Relaxed structures from a DFT study of an adlayer of Cp on Si-terminated C49-TiSi2(021) (axes a < c < b)

They can include metastable forms and reference structures, such as a clean host or a free molecule. Learned potentials proposed many of the starting structures, and made any amorphous part.

A slab (C45H45Si84Ti42), relaxed in rev-vdW-DF2 with the first 70 atoms held:
216
Lattice="14.5656 0 0 -6.4782 13.0456 0 0 0 27.5" pbc="T T F"
Si 7.088 1.365 6
Si 4.082 3.228 6
Si 1.076 5.092 6
Si -1.93 6.956 6
Si 9.629 8.819 6
Si 6.623 10.683 6
Si 3.616 12.547 6
Si 0.186 0.299 6.371
Si 11.745 2.163 6.371
Si 8.739 4.027 6.371
Si 5.732 5.89 6.371
Si 2.726 7.754 6.371
Si -0.28 9.618 6.371
Si -3.286 11.481 6.371
Ti 4.557 0.638 7.026
Ti 1.551 2.502 7.026
Ti -1.455 4.365 7.026
Ti 10.104 6.229 7.026
Ti 7.098 8.092 7.026
Ti 4.091 9.956 7.026
Ti 1.085 11.82 7.026
Ti 9.312 1.595 7.299
Ti 6.306 3.459 7.299
Ti 3.3 5.322 7.299
Ti 0.293 7.186 7.299
Ti -2.713 9.05 7.299
Ti 8.846 10.913 7.299
Ti 5.84 12.777 7.299
Si 2.124 0.07 7.954
Si -0.882 1.933 7.954
Si 10.677 3.797 7.954
Si 7.671 5.661 7.954
Si 4.665 7.524 7.954
Si 1.658 9.388 7.954
Si -1.348 11.252 7.954
Si 6.78 0.868 8.325
Si 3.774 2.732 8.325
Si 0.768 4.595 8.325
Si -2.238 6.459 8.325
Si 9.321 8.323 8.325
Si 6.315 10.186 8.325
Si 3.309 12.05 8.325
Si 10.971 0.914 9.162
Si 7.964 2.778 9.162
Si 4.958 4.641 9.162
Si 1.952 6.505 9.162
Si -1.054 8.369 9.162
Si -4.061 10.232 9.162
Si 7.499 12.096 9.162
Si 1.062 1.712 9.533
Si 12.621 3.576 9.533
Si 9.615 5.44 9.533
Si 6.608 7.303 9.533
Si 3.602 9.167 9.533
Si 0.596 11.031 9.533
Si -2.41 12.894 9.533
Ti 8.439 0.187 10.188
Ti 5.433 2.051 10.188
Ti 2.427 3.915 10.188
Ti -0.579 5.778 10.188
Ti -3.586 7.642 10.188
Ti 7.974 9.506 10.188
Ti 4.967 11.369 10.188
Ti 13.194 1.145 10.46
Ti 10.188 3.008 10.46
Ti 7.182 4.872 10.46
Ti 4.176 6.736 10.46
Ti 1.169 8.599 10.46
Ti -1.837 10.463 10.46
Ti -4.843 12.326 10.46
Si 2.995 1.472 11.126
Si -0.004 3.324 11.147
Si 11.546 5.201 11.143
Si 8.526 7.061 11.139
Si -0.464 12.645 11.135
Si 5.526 8.929 11.177
Si 2.518 10.796 11.159
Si 4.633 4.165 11.45
Si 10.682 0.463 11.497
Si 7.692 2.277 11.464
Si 1.655 6.017 11.47
Si -1.371 7.848 11.476
Si -4.372 9.734 11.481
Si 7.187 11.62 11.487
Si 0.289 0.449 12.336
Si 11.858 2.378 12.339
Si 8.855 4.186 12.319
Si 5.83 6.089 12.277
Si 2.823 7.925 12.299
Si -0.201 9.759 12.32
Si -3.178 11.628 12.267
Si 5.006 1.311 12.739
Si 10.497 6.869 12.814
Si 2.022 3.121 12.927
Si -1.051 5.008 12.855
Si 4.498 10.634 12.932
Si 7.457 8.783 12.986
Si 1.45 12.522 12.96
Ti 6.391 3.592 13.1
Ti 9.368 1.734 13.312
Ti 3.387 5.408 13.294
Ti 0.317 7.274 13.251
Ti -2.631 9.097 13.26
Ti 8.881 11.016 13.28
Ti 5.915 12.907 13.296
Ti 2.542 0.601 13.619
Ti -0.488 2.489 13.601
Ti 8.036 6.215 13.571
Ti 1.974 9.977 13.579
Ti -1.024 11.839 13.639
Ti 11.024 4.414 13.677
Ti 4.982 8.099 13.687
Si 0.966 4.897 14.195
Si -2.102 6.693 14.223
Si 6.907 1.324 14.318
Si 4.112 2.98 14.264
Si 9.513 8.562 14.271
Si 3.498 12.41 14.284
Si 6.484 10.579 14.398
Si 5.686 5.622 14.562
Si 2.559 7.579 14.59
Si -3.499 11.12 14.567
Si 11.716 2.019 14.729
Si 0.199 0.185 14.795
Si 8.493 3.879 14.798
Si -0.339 9.542 14.774
C 3.293 0.914 15.641
H 5.57 7.696 15.633
C -2.576 12.587 15.607
H 9.82 6.643 15.707
C -1.08 12.688 15.658
H 10.557 4.754 15.784
C 5.759 1.108 15.87
C 4.424 1.913 15.857
C 9.531 7.666 16.043
H -0.303 3.82 16.072
C 0.636 4.408 16.061
H 3.668 10.767 16.106
C 3.293 11.808 16.131
H 2.114 2.723 16.168
C 5.341 8.645 16.167
C 6.284 9.788 16.221
H 1.092 11.318 16.218
C 11.331 4.194 16.341
H 7.324 9.403 16.27
H 2.485 0.971 16.376
H 5.725 3.805 16.442
H -0.647 12.003 16.39
C 1.849 3.705 16.527
H -2.953 12.02 16.492
C 11.295 2.732 16.569
H -1.027 8.115 16.589
H -2.972 8.439 16.57
C 1.904 11.906 16.633
H 10.304 2.27 16.662
H 7.41 7.11 16.658
C -0.491 9.069 16.737
H 6.296 1.289 16.811
H 4.314 2.477 16.795
H 8.032 2.473 16.764
C 7.965 3.577 16.784
H -0.164 6.401 16.807
H 8.883 10.719 16.831
H 7.083 12.747 16.782
C -6.39 12.893 16.774
C 0.61 5.646 16.873
C 8.342 7.601 16.927
C -3.983 8.263 16.91
H 5.116 12.902 16.934
C 6.593 4.088 17.024
H 1.623 8.295 17.043
C 4.052 12.713 17.032
C -5.615 11.721 17.246
C 12.165 4.771 17.266
C 4.576 8.632 17.309
H -2.223 5.839 17.376
C 0.809 8.899 17.432
C 2.487 4.47 17.461
H -2.269 10.309 17.463
C 5.962 10.438 17.509
H 0.14 1.96 17.633
H 3.832 7.876 17.563
C -1.24 9.999 17.627
C 0.519 0.945 17.678
C 12.188 2.526 17.71
C 1.714 5.671 17.678
C 1.857 12.777 17.678
C 9.672 0.234 17.925
C 8.74 4.156 17.919
H 6.489 11.286 17.933
H 3.422 4.225 17.967
C 12.7 3.737 18.11
H 9.776 3.934 18.149
C 6.592 4.918 18.11
C 8.661 8.122 18.145
C 10.05 8.536 18.133
C 4.967 9.739 18.136
H 12.403 1.562 18.168
C -4.81 12.105 18.282
H 0.973 13.037 18.26
H 1.964 6.464 18.381
H 5.73 5.462 18.497
C 1.449 0.466 18.555
C 0.815 9.641 18.573
H 9.931 0.958 18.699
C 7.924 4.941 18.675
C -0.46 10.32 18.698
H -4.119 11.46 18.826
H -1.164 3.9 18.928
H 7.991 8.198 19.001
H -3.982 8.976 18.976
H 4.539 9.981 19.109
H 1.963 1.047 19.32
H 1.648 9.742 19.268
H -0.742 10.982 19.518
H 8.22 5.489 19.568

A slab (C45H45Si84Ti42), relaxed in rev-vdW-DF2 with the first 70 atoms held:
216
Lattice="14.5656 0 0 -6.4782 13.0456 0 0 0 27.5" pbc="T T F"
Si 7.088 1.365 6
Si 4.082 3.228 6
Si 1.076 5.092 6
Si -1.93 6.956 6
Si 9.629 8.819 6
Si 6.623 10.683 6
Si 3.616 12.547 6
Si 0.186 0.299 6.371
Si 11.745 2.163 6.371
Si 8.739 4.027 6.371
Si 5.732 5.89 6.371
Si 2.726 7.754 6.371
Si -0.28 9.618 6.371
Si -3.286 11.481 6.371
Ti 4.557 0.638 7.026
Ti 1.551 2.502 7.026
Ti -1.455 4.365 7.026
Ti 10.104 6.229 7.026
Ti 7.098 8.092 7.026
Ti 4.091 9.956 7.026
Ti 1.085 11.82 7.026
Ti 9.312 1.595 7.299
Ti 6.306 3.459 7.299
Ti 3.3 5.322 7.299
Ti 0.293 7.186 7.299
Ti -2.713 9.05 7.299
Ti 8.846 10.913 7.299
Ti 5.84 12.777 7.299
Si 2.124 0.07 7.954
Si -0.882 1.933 7.954
Si 10.677 3.797 7.954
Si 7.671 5.661 7.954
Si 4.665 7.524 7.954
Si 1.658 9.388 7.954
Si -1.348 11.252 7.954
Si 6.78 0.868 8.325
Si 3.774 2.732 8.325
Si 0.768 4.595 8.325
Si -2.238 6.459 8.325
Si 9.321 8.323 8.325
Si 6.315 10.186 8.325
Si 3.309 12.05 8.325
Si 10.971 0.914 9.162
Si 7.964 2.778 9.162
Si 4.958 4.641 9.162
Si 1.952 6.505 9.162
Si -1.054 8.369 9.162
Si -4.061 10.232 9.162
Si 7.499 12.096 9.162
Si 1.062 1.712 9.533
Si 12.621 3.576 9.533
Si 9.615 5.44 9.533
Si 6.608 7.303 9.533
Si 3.602 9.167 9.533
Si 0.596 11.031 9.533
Si -2.41 12.894 9.533
Ti 8.439 0.187 10.188
Ti 5.433 2.051 10.188
Ti 2.427 3.915 10.188
Ti -0.579 5.778 10.188
Ti -3.586 7.642 10.188
Ti 7.974 9.506 10.188
Ti 4.967 11.369 10.188
Ti 13.194 1.145 10.46
Ti 10.188 3.008 10.46
Ti 7.182 4.872 10.46
Ti 4.176 6.736 10.46
Ti 1.169 8.599 10.46
Ti -1.837 10.463 10.46
Ti -4.843 12.326 10.46
Si 2.994 1.472 11.126
Si -0.005 3.324 11.146
Si 11.546 5.203 11.144
Si 8.526 7.062 11.139
Si -0.463 12.645 11.136
Si 5.527 8.93 11.179
Si 2.52 10.796 11.159
Si 4.632 4.165 11.449
Si 10.681 0.465 11.498
Si 7.693 2.277 11.464
Si 1.656 6.017 11.47
Si -1.369 7.849 11.477
Si -4.37 9.735 11.48
Si 7.187 11.622 11.487
Si 0.29 0.452 12.336
Si 11.856 2.38 12.341
Si 8.854 4.187 12.319
Si 5.829 6.088 12.276
Si 2.827 7.926 12.298
Si -0.198 9.76 12.321
Si -3.176 11.63 12.266
Si 5.005 1.31 12.739
Si 10.497 6.874 12.818
Si 2.023 3.121 12.927
Si -1.052 5.008 12.852
Si 4.503 10.636 12.936
Si 7.461 8.788 12.99
Si 1.451 12.524 12.964
Ti 6.388 3.591 13.096
Ti 9.367 1.738 13.315
Ti 3.389 5.408 13.295
Ti 0.322 7.275 13.253
Ti -2.624 9.1 13.258
Ti 8.884 11.021 13.276
Ti 5.915 12.913 13.297
Ti 2.541 0.599 13.622
Ti -0.49 2.491 13.602
Ti 8.034 6.219 13.566
Ti 1.979 9.979 13.578
Ti -1.024 11.837 13.643
Ti 11.021 4.42 13.678
Ti 4.989 8.099 13.69
Si 0.965 4.896 14.193
Si -2.096 6.697 14.218
Si 6.905 1.326 14.319
Si 4.111 2.979 14.263
Si 9.522 8.573 14.272
Si 3.501 12.413 14.286
Si 6.492 10.59 14.399
Si 5.691 5.619 14.563
Si 2.567 7.583 14.588
Si -3.5 11.116 14.565
Si 11.713 2.029 14.733
Si 0.196 0.187 14.794
Si 8.48 3.887 14.796
Si -0.327 9.543 14.779
C 3.287 0.904 15.646
H 5.64 7.7 15.622
C -2.578 12.579 15.614
H 9.884 6.692 15.733
C -1.082 12.684 15.662
H 10.53 4.769 15.76
C 5.753 1.105 15.87
C 4.416 1.907 15.857
H -0.315 3.814 16.061
C 0.627 4.4 16.055
C 9.583 7.714 16.058
H 3.674 10.78 16.118
C 3.301 11.822 16.138
H 2.102 2.713 16.155
C 5.389 8.641 16.16
C 6.313 9.799 16.224
H 1.098 11.339 16.222
C 11.311 4.218 16.318
H 7.361 9.438 16.272
H 2.483 0.961 16.385
H 5.705 3.8 16.438
H -0.646 12.002 16.395
C 1.837 3.693 16.52
H -2.925 8.53 16.537
H -2.955 12.008 16.497
C 11.274 2.76 16.569
H -0.999 8.13 16.618
C 1.911 11.925 16.637
H 10.285 2.295 16.656
H 7.478 7.142 16.714
C -0.445 9.076 16.748
H 6.29 1.289 16.811
H 4.306 2.471 16.794
H 8.02 2.492 16.775
C 7.947 3.595 16.783
H -0.172 6.39 16.808
H 7.072 12.745 16.773
C -6.404 12.915 16.773
C 0.6 5.634 16.874
C -3.927 8.342 16.898
H 8.914 10.759 16.87
H 5.126 12.916 16.942
C 6.572 4.101 17.012
C 8.41 7.645 16.962
H 1.661 8.261 17.007
C 4.061 12.727 17.038
C 12.137 4.81 17.242
H -2.255 5.881 17.337
C 4.613 8.616 17.295
C -5.61 11.768 17.271
C 0.868 8.883 17.412
C 2.475 4.453 17.459
H 3.878 7.849 17.541
H -2.182 10.348 17.521
C 5.973 10.44 17.511
H 0.074 1.997 17.594
C 0.473 0.991 17.662
C 12.157 2.573 17.721
C 1.703 5.654 17.68
C -1.155 10.017 17.659
C 1.864 12.799 17.679
C 9.68 0.253 17.928
C 8.716 4.197 17.909
H 6.485 11.294 17.942
H 3.408 4.204 17.965
C 12.666 3.791 18.105
H 9.754 3.987 18.142
C 6.564 4.95 18.085
C 10.124 8.622 18.127
C 4.981 9.726 18.128
H 12.369 1.616 18.194
C 8.741 8.188 18.167
H 7.458 0.018 18.259
C -4.824 12.186 18.309
H 1.954 6.444 18.387
H 5.697 5.495 18.462
C 1.403 0.547 18.555
C 0.915 9.621 18.555
H 9.939 0.978 18.7
C 7.894 4.99 18.651
C -0.346 10.32 18.713
H -1.204 3.967 18.926
H -4.124 11.566 18.87
H 8.083 8.264 19.033
H -3.902 9.082 18.954
H 4.542 9.96 19.097
H 1.765 9.704 19.231
H 1.897 1.153 19.315
H 8.186 5.558 19.533
H -0.596 10.983 19.541

A slab (C50H50Si84Ti42), relaxed in rev-vdW-DF2 with the first 70 atoms held:
226
Lattice="14.5656 0 0 -6.4782 13.0456 0 0 0 27.5" pbc="T T F"
Si 7.088 1.365 6
Si 4.082 3.228 6
Si 1.076 5.092 6
Si -1.93 6.956 6
Si 9.629 8.819 6
Si 6.623 10.683 6
Si 3.616 12.547 6
Si 0.186 0.299 6.371
Si 11.745 2.163 6.371
Si 8.739 4.027 6.371
Si 5.732 5.89 6.371
Si 2.726 7.754 6.371
Si -0.28 9.618 6.371
Si -3.286 11.481 6.371
Ti 4.557 0.638 7.026
Ti 1.551 2.502 7.026
Ti -1.455 4.365 7.026
Ti 10.104 6.229 7.026
Ti 7.098 8.092 7.026
Ti 4.091 9.956 7.026
Ti 1.085 11.82 7.026
Ti 9.312 1.595 7.299
Ti 6.306 3.459 7.299
Ti 3.3 5.322 7.299
Ti 0.293 7.186 7.299
Ti -2.713 9.05 7.299
Ti 8.846 10.913 7.299
Ti 5.84 12.777 7.299
Si 2.124 0.07 7.954
Si -0.882 1.933 7.954
Si 10.677 3.797 7.954
Si 7.671 5.661 7.954
Si 4.665 7.524 7.954
Si 1.658 9.388 7.954
Si -1.348 11.252 7.954
Si 6.78 0.868 8.325
Si 3.774 2.732 8.325
Si 0.768 4.595 8.325
Si -2.238 6.459 8.325
Si 9.321 8.323 8.325
Si 6.315 10.186 8.325
Si 3.309 12.05 8.325
Si 10.971 0.914 9.162
Si 7.964 2.778 9.162
Si 4.958 4.641 9.162
Si 1.952 6.505 9.162
Si -1.054 8.369 9.162
Si -4.061 10.232 9.162
Si 7.499 12.096 9.162
Si 1.062 1.712 9.533
Si 12.621 3.576 9.533
Si 9.615 5.44 9.533
Si 6.608 7.303 9.533
Si 3.602 9.167 9.533
Si 0.596 11.031 9.533
Si -2.41 12.894 9.533
Ti 8.439 0.187 10.188
Ti 5.433 2.051 10.188
Ti 2.427 3.915 10.188
Ti -0.579 5.778 10.188
Ti -3.586 7.642 10.188
Ti 7.974 9.506 10.188
Ti 4.967 11.369 10.188
Ti 13.194 1.145 10.46
Ti 10.188 3.008 10.46
Ti 7.182 4.872 10.46
Ti 4.176 6.736 10.46
Ti 1.169 8.599 10.46
Ti -1.837 10.463 10.46
Ti -4.843 12.326 10.46
Si 3.02 1.459 11.124
Si 0.008 3.345 11.109
Si 11.536 5.191 11.134
Si 5.541 8.907 11.14
Si 2.522 10.804 11.115
Si 8.518 7.049 11.165
Si -0.483 12.656 11.17
Si 10.649 0.444 11.479
Si 7.689 2.295 11.499
Si 4.699 4.157 11.479
Si 1.624 6.035 11.453
Si -1.38 7.896 11.476
Si -4.353 9.752 11.492
Si 7.202 11.598 11.476
Si 2.831 7.955 12.232
Si 0.294 0.476 12.259
Si 11.833 2.319 12.327
Si 8.852 4.175 12.384
Si 5.822 6.03 12.392
Si -0.208 9.763 12.359
Si -3.192 11.624 12.362
Si 2.065 3.16 12.702
Si 4.496 10.634 12.724
Si -1.067 5.017 12.792
Si 4.93 1.359 12.928
Si 10.476 6.873 12.858
Si 1.517 12.456 12.871
Si 7.463 8.726 12.954
Ti 3.351 5.484 13.153
Ti 5.911 12.926 13.194
Ti 6.41 3.544 13.327
Ti 0.298 7.252 13.259
Ti -2.652 9.139 13.316
Ti 8.887 11.02 13.303
Ti 9.402 1.669 13.356
Ti -0.488 2.535 13.534
Ti 2.454 0.661 13.609
Ti 11.088 4.365 13.619
Ti 2.037 9.956 13.576
Ti 7.996 6.195 13.661
Ti 4.955 8.089 13.661
Ti -0.986 11.841 13.658
Si 0.998 4.725 14.158
Si 6.355 10.508 14.233
Si 6.961 1.112 14.271
Si -2.119 6.701 14.274
Si 9.53 8.65 14.274
Si 3.611 12.286 14.313
Si 4.034 3.307 14.351
Si 2.444 7.463 14.519
Si 14.493 0.075 14.581
Si 11.751 1.995 14.817
Si -0.335 9.494 14.809
Si -3.355 11.418 14.818
Si 8.752 3.891 14.854
Si 5.364 5.577 14.949
H 12.305 4.418 15.375
C 0.799 1.626 15.53
C 0.382 3.083 15.501
C 3.307 8.952 15.535
C 2.313 1.59 15.552
C 2.837 10.385 15.561
H 9.187 6.726 15.726
C 4.806 8.907 15.702
H -0.553 12.161 15.66
C 2.823 3.004 15.823
C 1.592 3.927 15.815
C -2.31 5.471 15.844
C 6.394 0.138 15.88
H 6.858 8.035 15.931
C 5.305 10.35 15.855
C 4.038 11.242 15.887
C 9.104 7.819 15.984
H -0.518 3.34 16.059
H -0.079 5.851 16.135
H 1.963 10.535 16.203
H 8.548 10.485 16.205
H 2.664 0.846 16.28
H 4.499 1.298 16.332
H 2.778 8.536 16.421
H 0.361 1.226 16.478
H 7.225 3.254 16.506
C 7.758 8.143 16.525
H 5.084 8.246 16.53
C -1.042 5.69 16.609
H 1.918 12.341 16.562
C 5.454 0.95 16.698
H 1.521 4.565 16.701
H 10.176 5.261 16.745
H -1.394 8.435 16.723
C -3.929 11.212 16.74
C 11.699 2.103 16.847
H 3.341 3.109 16.786
C 8.176 3.755 16.772
H 7.497 5.919 16.849
C -0.473 9.042 16.777
H 5.921 10.523 16.752
C -5.405 11.171 16.784
C 1.049 12.93 16.811
H 10.118 0.517 16.928
H 11.04 2.99 16.895
C 11.23 5.445 16.911
H -3.469 10.228 16.93
H 3.965 11.747 16.852
C 4.933 5.621 16.991
H 0.994 7.315 17.019
H 3.186 7.082 17.118
H -3.474 7.979 17.095
C 10.013 8.095 17.133
H 5.715 6.364 17.238
C 11.045 0.884 17.351
C 7.973 5.098 17.365
C 0.661 8.288 17.368
C 3.624 6.154 17.451
H -1.33 11.014 17.526
C -0.593 10.229 17.656
C -5.869 12.052 17.719
H 9.145 1.979 17.799
C 12.86 2.275 17.762
H -1.073 3.156 17.812
H 5.973 3.765 17.836
C 7.873 8.53 17.824
C -3.583 12.206 17.794
C 5.98 1.129 17.941
C 8.865 3.016 17.855
C 5.112 4.417 17.852
C -1.326 5.794 17.938
C 7.261 0.464 18.012
H 7.65 12.233 17.957
C -2.742 5.604 18.127
H -2.575 12.485 18.084
C 9.275 8.501 18.199
C 11.756 0.363 18.391
C 1.15 8.971 18.443
C -4.734 12.682 18.36
C 3.126 5.378 18.454
H 7.055 8.835 18.479
C 8.464 5.128 18.633
C 0.372 10.181 18.618
C 12.871 1.25 18.663
C 4.051 4.29 18.697
H -0.606 6.017 18.725
H 5.52 1.684 18.758
H 7.904 0.439 18.89
C 9.012 3.824 18.942
H 5.043 12.501 18.95
H 2.201 5.558 19.003
H 11.309 5.599 19.087
H 1.985 8.661 19.073
H 1.688 0.379 19.156
H 9.671 8.803 19.169
H 8.45 5.989 19.3
H 3.918 3.508 19.446
H 0.542 10.93 19.389
H 13.578 1.136 19.485
H 9.474 3.536 19.887

A slab (C50H50Si84Ti42), relaxed in rev-vdW-DF2 with the first 70 atoms held:
226
Lattice="14.5656 0 0 -6.4782 13.0456 0 0 0 27.5" pbc="T T F"
Si 7.088 1.365 6
Si 4.082 3.228 6
Si 1.076 5.092 6
Si -1.93 6.956 6
Si 9.629 8.819 6
Si 6.623 10.683 6
Si 3.616 12.547 6
Si 0.186 0.299 6.371
Si 11.745 2.163 6.371
Si 8.739 4.027 6.371
Si 5.732 5.89 6.371
Si 2.726 7.754 6.371
Si -0.28 9.618 6.371
Si -3.286 11.481 6.371
Ti 4.557 0.638 7.026
Ti 1.551 2.502 7.026
Ti -1.455 4.365 7.026
Ti 10.104 6.229 7.026
Ti 7.098 8.092 7.026
Ti 4.091 9.956 7.026
Ti 1.085 11.82 7.026
Ti 9.312 1.595 7.299
Ti 6.306 3.459 7.299
Ti 3.3 5.322 7.299
Ti 0.293 7.186 7.299
Ti -2.713 9.05 7.299
Ti 8.846 10.913 7.299
Ti 5.84 12.777 7.299
Si 2.124 0.07 7.954
Si -0.882 1.933 7.954
Si 10.677 3.797 7.954
Si 7.671 5.661 7.954
Si 4.665 7.524 7.954
Si 1.658 9.388 7.954
Si -1.348 11.252 7.954
Si 6.78 0.868 8.325
Si 3.774 2.732 8.325
Si 0.768 4.595 8.325
Si -2.238 6.459 8.325
Si 9.321 8.323 8.325
Si 6.315 10.186 8.325
Si 3.309 12.05 8.325
Si 10.971 0.914 9.162
Si 7.964 2.778 9.162
Si 4.958 4.641 9.162
Si 1.952 6.505 9.162
Si -1.054 8.369 9.162
Si -4.061 10.232 9.162
Si 7.499 12.096 9.162
Si 1.062 1.712 9.533
Si 12.621 3.576 9.533
Si 9.615 5.44 9.533
Si 6.608 7.303 9.533
Si 3.602 9.167 9.533
Si 0.596 11.031 9.533
Si -2.41 12.894 9.533
Ti 8.439 0.187 10.188
Ti 5.433 2.051 10.188
Ti 2.427 3.915 10.188
Ti -0.579 5.778 10.188
Ti -3.586 7.642 10.188
Ti 7.974 9.506 10.188
Ti 4.967 11.369 10.188
Ti 13.194 1.145 10.46
Ti 10.188 3.008 10.46
Ti 7.182 4.872 10.46
Ti 4.176 6.736 10.46
Ti 1.169 8.599 10.46
Ti -1.837 10.463 10.46
Ti -4.843 12.326 10.46
Si 3.009 1.465 11.117
Si -0.021 3.35 11.103
Si 11.547 5.189 11.142
Si 8.547 7.065 11.133
Si 5.537 8.922 11.11
Si 2.517 10.778 11.146
Si -0.492 12.641 11.155
Si 10.664 0.446 11.474
Si 7.657 2.303 11.504
Si 4.683 4.147 11.474
Si 1.652 6.034 11.485
Si -1.352 7.894 11.507
Si -4.358 9.746 11.492
Si 7.169 11.569 11.496
Si 0.27 0.468 12.246
Si 8.842 4.192 12.336
Si 5.862 6.084 12.262
Si 2.82 7.926 12.322
Si 11.842 2.301 12.355
Si -0.193 9.771 12.379
Si -3.216 11.627 12.37
Si 1.962 3.195 12.683
Si -1.025 5.027 12.818
Si 7.489 8.762 12.805
Si 4.506 10.599 12.793
Si 4.961 1.282 12.925
Si 10.521 6.889 12.872
Si 1.495 12.453 12.881
Ti 3.439 5.474 13.199
Ti 9.396 1.704 13.295
Ti 0.363 7.269 13.331
Ti -2.674 9.155 13.334
Ti 8.875 11.011 13.285
Ti 5.893 12.874 13.252
Ti 6.334 3.575 13.356
Ti 2.439 0.7 13.585
Ti -0.48 2.535 13.567
Ti 11.087 4.36 13.621
Ti 8.072 6.278 13.567
Ti 5.007 8.154 13.577
Ti 2.02 9.934 13.64
Ti -1.009 11.828 13.64
Si 3.824 3.07 14.159
Si 1.077 4.849 14.248
Si 3.535 12.273 14.199
Si 7.035 1.127 14.294
Si -2.067 6.714 14.301
Si 9.429 8.622 14.265
Si 6.353 10.298 14.314
Si 14.522 0.059 14.564
Si 5.701 5.843 14.587
Si 8.686 3.979 14.738
Si 11.706 1.976 14.841
Si 2.662 7.556 14.794
Si -0.34 9.534 14.849
Si -3.447 11.477 14.838
H 12.283 4.426 15.323
C 0.839 1.589 15.53
C 0.383 3.031 15.543
C 2.342 1.556 15.629
H 5.732 3.114 15.684
H 8.784 6.629 15.705
H 4.378 0.802 15.751
C 2.842 2.989 15.814
C 1.592 3.891 15.847
C -2.345 5.468 15.839
H 0.062 12.253 15.768
C 8.85 7.739 15.939
C 6.546 0.3 16.042
H 8.353 10.539 16.136
C 3.578 11.924 16.083
H -0.497 3.26 16.153
H 6.614 8.019 16.205
C 6.354 3.78 16.29
H -0.132 5.603 16.34
C 5.216 0.817 16.433
H 2.652 0.856 16.412
H 0.415 1.094 16.435
H 3.355 12.983 16.365
C 7.787 3.571 16.503
H 10.066 5.377 16.529
H -1.953 8.933 16.529
H 5.798 12.268 16.451
H 8.037 2.507 16.59
C 7.598 8.144 16.637
H 3.464 3.152 16.706
C -1.14 5.488 16.723
H 4.764 8.663 16.71
H 1.585 10.956 16.693
C 8.947 11.217 16.743
C 4.906 11.709 16.725
H 11.699 3.284 16.85
H 1.534 4.452 16.784
C 11.107 5.436 16.817
C 2.804 7.526 16.771
H -3.599 7.826 16.806
C -0.954 9.346 16.752
C -4.14 11.255 16.75
C 11.702 2.177 16.877
H 2.126 8.397 16.896
H -3.709 10.257 16.932
C 2.657 11.043 16.857
C 9.906 7.976 16.976
H -1.49 11.526 17.114
H 9.476 1.969 17.232
C 5.89 4.738 17.171
C 4.166 7.91 17.217
C 7.351 0.478 17.288
H 4.861 5.075 17.267
H 8.356 0.119 17.443
H 0.033 7.435 17.417
C -0.987 10.638 17.477
C 10.472 1.75 17.583
C -0.154 8.473 17.632
C 5.257 1.293 17.71
H -0.725 1.946 17.678
C 8.108 4.423 17.656
C 8.453 12.032 17.729
C 12.785 1.72 17.791
H 1.411 6.044 17.83
C 2.391 6.505 17.774
C 4.731 10.932 17.831
C 7.897 8.546 17.902
C 3.347 10.527 17.915
C -3.834 12.183 17.877
C 6.989 5.127 18.017
C -1.526 5.458 18.029
H 7.403 12.183 17.968
C 11.601 5.411 18.088
C 9.327 8.457 18.108
C 6.577 1.061 18.245
H 4.435 1.767 18.247
H 9.073 4.448 18.153
H -2.839 12.415 18.237
C 4.469 7.257 18.372
C -5.002 12.623 18.436
H 7.181 8.89 18.647
C -0.271 10.524 18.631
H 5.503 10.672 18.557
C 10.792 1.123 18.75
C 3.363 6.385 18.721
C 0.246 9.173 18.73
H 2.93 9.899 18.699
H 6.932 5.847 18.829
C 12.232 1.112 18.88
H -0.863 5.503 18.894
H 11.011 5.372 19.004
H 5.384 7.371 18.95
H 9.858 8.771 19.007
H 1.394 0.256 19.287
H 6.906 1.322 19.251
H -0.098 11.32 19.354
H 10.089 0.705 19.471
H 0.858 8.785 19.545
H 3.314 5.755 19.61
H 12.782 0.707 19.731
